Relaxed point defects in Ti2ZrO6 (P-31m)

Each is one defect in a periodic cell, named by the atoms that it adds and removes. Nearby atoms may have rearranged, and its site needn't be the most stable one. Unless it was free, the lattice is the bulk crystal's, which may come from another functional.

One O vacancy (O47Ti16Zr8, net moment 2 μB), relaxed in r2SCAN:
71
Lattice="-10.0412 0 0 5.0206 -8.6959 0 -22.5926 4.348 9.1297" pbc="T T T"
Ti -4.848 -2.913 0.014
Ti -5.013 -5.839 0.081
Ti 0.009 -2.871 0.073
O -0.871 -7.209 0.984
O -3.304 -5.91 1.028
O -8.324 -2.794 1.026
O -5.897 -1.489 0.985
O -3.296 -0.005 1.031
O -5.82 -7.237 1.061
O -8.323 -5.839 1.126
O -5.763 -4.388 1.061
O -0.747 -4.314 1.051
O -3.305 -2.855 1.128
O -10.84 -1.467 1.056
Zr -5.027 0.001 2.222
Zr -2.481 -4.364 2.253
Zr -7.479 -4.339 2.258
Zr -10.325 -0.008 2.421
O -16.837 -0.001 3.418
O -11.677 -5.868 3.46
O -6.677 -5.865 3.511
O -14.29 -4.359 3.487
O -9.255 -4.339 3.473
O -11.697 -2.835 3.488
O -6.661 -2.831 3.487
O -14.217 -1.499 3.499
O -9.192 -1.474 3.466
O -11.896 0 3.513
O -14.21 1.492 3.505
O -9.196 1.47 3.457
Ti -15.073 -5.782 4.527
Ti -10.052 -5.803 4.463
Ti -10.045 -2.905 4.507
Ti -17.579 -1.439 4.539
Ti -17.613 1.442 4.503
Ti -15.111 -2.911 4.55
Ti -12.642 -1.506 4.591
Ti -12.576 1.49 4.674
O -13.423 -5.865 5.564
O -18.459 -5.84 5.622
O -15.84 -4.358 5.592
O -10.826 -4.343 5.561
O -13.445 -2.86 5.608
O -18.444 -2.832 5.584
O -20.968 -1.51 5.579
O -15.941 -1.485 5.595
O -18.338 0.001 5.585
O -13.342 -0.002 5.633
O -20.949 1.47 5.606
O -15.955 1.518 5.569
Zr -12.502 -4.382 6.802
Zr -20.085 -0.12 6.797
Zr -15.108 0.115 6.795
Zr -17.602 -4.317 6.882
O -19.253 -4.349 8.044
O -21.728 -2.875 7.979
O -24.17 -1.423 7.96
O -19.144 1.424 7.958
O -26.74 2.85 7.982
O -24.332 -4.351 8.073
O -16.643 -2.909 8.112
O -19.167 -1.519 8.057
O -26.776 -0.03 8.088
O -21.737 0.026 8.076
O -24.197 1.507 8.057
O -21.67 2.918 8.108
Ti -24.942 -2.701 8.882
Ti -29.979 2.698 8.876
Ti -20.121 -2.895 9.081
Ti -22.409 -1.435 9.122
Ti -25.126 2.887 9.077
